Relaxed structures: P63/mmc YCuO2(11-20) on C2/m Al2O3(100)

1 cell of YCuO2(11-20) on 4 of Al2O3(100), with [1-100] along [010]; the film is strained by −1.1% and −4.7% in the plane and +2.4% along its normal. The learned potential PET-MAD placed the film on the substrate, for up to three pairs of terminations. DFT then relaxed up to 6 Å on each side of the interface, with the rest of the substrate held and the rest of the film rigid, and the same atoms of each slab alone.

The interface (64 Al, 22 Cu, 140 O and 22 Y atoms), relaxed in r2SCAN+rVV10:
248
Lattice="5.8057 0 0 0 11.2194 0 0 0 56" pbc="T T F"
O 1.452 1.139 7.449
O 4.355 1.139 7.449
O 1.452 6.749 7.449
O 4.355 6.749 7.449
O 1.451 4.311 7.474
O 4.354 4.311 7.474
O 1.451 9.92 7.474
O 4.354 9.92 7.474
Al 0 5.534 7.707
Al 2.903 5.534 7.707
Al 0 11.144 7.707
Al 2.903 11.144 7.707
Al 1.452 2.719 8.287
Al 4.355 2.719 8.287
Al 1.452 8.329 8.287
Al 4.355 8.329 8.287
O 0.001 2.703 9.302
O 2.903 2.703 9.302
O 0.001 8.312 9.302
O 2.903 8.312 9.302
O 0.001 5.559 9.526
O 2.904 5.559 9.526
O 0.001 11.168 9.526
O 2.904 11.168 9.526
Al 1.452 5.522 10.493
Al 4.355 5.522 10.493
Al 1.452 11.132 10.493
Al 4.355 11.132 10.493
Al 0.001 2.798 11.184
Al 2.904 2.798 11.184
Al 0.001 8.408 11.184
Al 2.904 8.408 11.184
O 1.452 3.965 11.277
O 4.355 3.965 11.277
O 1.452 9.575 11.277
O 4.355 9.575 11.277
O 1.452 1.454 11.382
O 4.355 1.454 11.382
O 1.452 7.064 11.382
O 4.355 7.064 11.382
O 0 2.636 13.13
O 2.903 2.636 13.13
O 0 8.245 13.13
O 2.903 8.245 13.13
O 0 0.106 13.258
O 2.903 0.106 13.258
Al 1.451 1.284 13.3
Al 4.354 1.284 13.3
O 0 5.715 13.258
O 2.903 5.715 13.258
Al 1.451 6.894 13.3
Al 4.354 6.894 13.3
Al 0 4.162 14.068
Al 2.903 4.162 14.068
Al 0 9.772 14.068
Al 2.903 9.772 14.068
O 1.451 4.113 15.05
O 4.354 4.113 15.05
O 1.451 9.723 15.05
O 4.354 9.723 15.05
O 1.451 1.406 15.159
O 4.354 1.406 15.159
O 1.451 7.016 15.159
O 4.354 7.016 15.159
Al 0 1.357 16.14
Al 2.903 1.357 16.14
Al 0 6.966 16.14
Al 2.903 6.966 16.14
Al 1.451 4.235 16.908
Al 4.354 4.235 16.908
Al 1.451 9.845 16.908
Al 4.354 9.845 16.908
O 0 5.413 16.95
O 2.903 5.413 16.95
O 0 11.023 16.95
O 2.903 11.023 16.95
O 0 2.883 17.078
O 2.903 2.883 17.078
O 0 8.493 17.078
O 2.903 8.493 17.078
O 1.451 4.061 18.832
O 4.354 4.061 18.832
O 1.451 9.671 18.832
O 4.354 9.671 18.832
O 1.451 1.531 18.96
O 4.354 1.531 18.96
Al 0 2.709 19.002
Al 2.903 2.709 19.002
O 1.451 7.141 18.96
O 4.354 7.141 18.96
Al 0 8.319 19.002
Al 2.903 8.319 19.002
Al 1.451 5.587 19.77
Al 4.354 5.587 19.77
Al 1.451 11.197 19.77
Al 4.354 11.197 19.77
O 0 5.538 20.751
O 2.903 5.538 20.751
O 0 11.148 20.751
O 2.903 11.148 20.751
O 0 2.831 20.86
O 2.903 2.831 20.86
O 0 8.441 20.86
O 2.903 8.441 20.86
Al 1.451 2.782 21.842
Al 4.354 2.782 21.842
Al 1.451 8.392 21.842
Al 4.354 8.392 21.842
Al 0 0.05 22.61
Al 2.903 0.05 22.61
Al 0 5.66 22.61
Al 2.903 5.66 22.61
O 1.451 1.228 22.652
O 4.354 1.228 22.652
O 1.451 6.838 22.652
O 4.354 6.838 22.652
O 1.451 4.308 22.78
O 4.354 4.308 22.78
O 1.451 9.918 22.78
O 4.354 9.918 22.78
O 2.909 5.489 24.544
O 5.794 5.484 24.534
O 0.012 11.094 24.534
O 2.897 11.099 24.544
O 0.014 2.964 24.645
O 5.793 8.573 24.645
O 2.899 2.962 24.667
Al 1.454 4.142 24.715
Al 4.357 4.129 24.71
O 2.908 8.572 24.666
Al 1.449 9.739 24.71
Al 4.352 9.752 24.715
Al 0.051 1.411 25.448
Al 5.756 7.021 25.448
Al 2.882 1.411 25.481
Al 2.925 7.02 25.481
O 4.385 1.37 26.373
O 1.422 6.98 26.373
O 1.45 1.382 26.501
O 4.356 6.991 26.501
O 1.446 4.235 26.589
O 4.363 4.245 26.578
O 4.361 9.845 26.59
O 1.444 9.854 26.578
Al 2.91 4.192 27.575
Al 5.802 4.264 27.568
Al 2.897 9.801 27.576
Al 0.005 9.874 27.568
Al 4.347 1.363 28.149
Al 1.46 6.973 28.149
O 2.968 0.126 28.447
O 2.982 2.615 28.352
O 2.84 5.736 28.447
O 2.825 8.225 28.352
O 5.784 0.186 28.494
Al 1.539 1.396 28.502
O 5.772 2.718 28.518
O 0.023 5.795 28.494
Al 4.269 7.006 28.502
O 0.036 8.328 28.518
O 1.607 1.583 30.419
O 4.203 7.192 30.419
Y 5.739 2.997 30.837
Y 0.075 8.603 30.837
Cu 3.95 5.465 30.91
Cu 1.859 11.075 30.91
O 3.752 3.716 31.063
O 2.061 9.327 31.063
O 4.939 1.553 32.307
O 0.876 7.162 32.308
Y 2.835 2.313 32.387
Y 2.979 7.925 32.388
Cu 0.936 5.385 32.508
Cu 4.883 10.996 32.505
O 1.008 3.598 32.628
O 4.808 9.208 32.626
O 3.785 3.372 34.225
Cu 3.845 5.171 34.21
O 2.03 8.982 34.226
Cu 1.969 10.78 34.212
O 1.93 1.352 34.257
Y 5.788 2.428 34.276
O 3.885 6.962 34.257
Y 0.026 8.038 34.276
O 4.881 1.375 36.051
Y 2.908 2.395 36.051
O 0.936 3.414 36.051
Cu 0.947 5.2 36.051
O 0.933 6.985 36.051
Y 2.907 8.004 36.051
O 4.878 9.024 36.051
Cu 4.869 10.809 36.051
O 1.979 1.375 37.852
Y 0.005 2.395 37.852
O 3.839 3.414 37.852
Cu 3.849 5.2 37.852
O 3.836 6.985 37.852
Y 0.004 8.004 37.852
O 1.975 9.024 37.852
Cu 1.966 10.809 37.852
O 4.881 1.375 39.654
Y 2.908 2.395 39.654
O 0.936 3.414 39.654
Cu 0.947 5.2 39.654
O 0.933 6.985 39.653
Y 2.907 8.004 39.654
O 4.878 9.024 39.653
Cu 4.869 10.809 39.654
O 1.979 1.375 41.455
Y 0.005 2.395 41.455
O 3.839 3.414 41.455
Cu 3.849 5.2 41.455
O 3.836 6.985 41.454
Y 0.004 8.004 41.455
O 1.975 9.024 41.455
Cu 1.966 10.809 41.455
O 4.881 1.375 43.256
Y 2.908 2.395 43.256
O 0.936 3.414 43.256
Cu 0.947 5.2 43.256
O 0.933 6.985 43.256
Y 2.907 8.004 43.256
O 4.878 9.024 43.256
Cu 4.869 10.809 43.256
Y 0.005 2.396 45.028
Y 0.003 8.006 45.028
O 1.98 1.382 45.057
O 3.836 3.407 45.058
Cu 3.849 5.2 45.053
O 3.836 6.992 45.056
O 1.978 9.016 45.057
Cu 1.972 10.809 45.054
Cu 0.894 5.198 46.828
Cu 4.917 10.806 46.826
O 4.902 1.37 46.855
Y 2.908 2.396 46.927
O 0.911 3.414 46.863
O 0.91 6.981 46.857
Y 2.905 8.001 46.927
O 4.901 9.021 46.863
Y 0.004 2.384 48.523
Cu 3.952 5.194 48.481
Y 0.003 8 48.525
Cu 1.871 10.803 48.479
O 1.871 1.357 48.579
O 3.947 3.419 48.585
O 3.943 6.968 48.581
O 1.87 9.028 48.585

The strained slab of P63/mmc YCuO2(11-20) alone (22 Cu, 44 O and 22 Y atoms), relaxed in r2SCAN+rVV10:
88
Lattice="5.8057 0 0 0 11.2194 0 0 0 32" pbc="T T F"
O 1.771 1.352 7.113
Y 0.027 2.56 7.144
O 3.875 3.421 7.065
O 4.056 6.962 7.11
Y 5.796 8.176 7.144
O 1.95 9.031 7.066
Cu 4.003 5.191 7.158
Cu 1.829 10.801 7.161
Y 2.905 2.351 8.732
Y 2.918 7.955 8.732
O 4.944 1.449 8.776
O 0.962 3.491 8.833
Cu 0.855 5.273 8.824
O 0.877 7.059 8.775
O 4.858 9.101 8.834
Cu 4.96 10.883 8.826
O 1.97 1.399 10.621
Y 0.011 2.448 10.631
O 3.825 3.427 10.582
Cu 3.871 5.218 10.595
O 3.855 7.008 10.621
Y 0.007 8.06 10.631
O 2 9.036 10.581
Cu 1.957 10.828 10.594
O 4.886 1.422 12.405
Y 2.912 2.442 12.405
O 0.94 3.461 12.405
Cu 0.951 5.247 12.405
O 0.938 7.032 12.405
Y 2.911 8.051 12.405
O 4.883 9.07 12.405
Cu 4.873 10.856 12.405
O 1.983 1.422 14.206
Y 0.01 2.442 14.206
O 3.843 3.461 14.206
Cu 3.854 5.247 14.206
O 3.841 7.032 14.206
Y 0.008 8.051 14.206
O 1.98 9.07 14.206
Cu 1.97 10.856 14.206
O 4.886 1.422 16.007
Y 2.912 2.442 16.007
O 0.94 3.461 16.007
Cu 0.951 5.247 16.007
O 0.938 7.032 16.007
Y 2.911 8.051 16.007
O 4.883 9.07 16.007
Cu 4.873 10.856 16.007
O 1.983 1.422 17.808
Y 0.01 2.442 17.808
O 3.843 3.461 17.809
Cu 3.854 5.247 17.808
O 3.841 7.032 17.808
Y 0.008 8.051 17.808
O 1.98 9.07 17.808
Cu 1.97 10.856 17.808
O 4.886 1.422 19.61
Y 2.912 2.442 19.61
O 0.94 3.461 19.61
Cu 0.951 5.247 19.61
O 0.938 7.032 19.609
Y 2.911 8.051 19.61
O 4.883 9.07 19.61
Cu 4.873 10.856 19.61
O 1.985 1.429 21.411
Y 0.01 2.442 21.381
O 3.841 3.454 21.412
Cu 3.854 5.247 21.407
O 3.84 7.039 21.41
Y 0.008 8.053 21.381
O 1.983 9.062 21.411
Cu 1.976 10.856 21.408
O 4.906 1.417 23.209
O 0.916 3.461 23.216
Cu 0.899 5.245 23.182
O 0.915 7.028 23.211
O 4.906 9.068 23.216
Cu 4.921 10.853 23.18
Y 2.912 2.442 23.281
Y 2.91 8.048 23.281
Cu 3.957 5.241 24.835
Cu 1.876 10.85 24.832
O 1.876 1.404 24.933
Y 0.008 2.431 24.877
O 3.952 3.466 24.939
O 3.948 7.015 24.935
Y 0.008 8.046 24.878
O 1.875 9.075 24.939
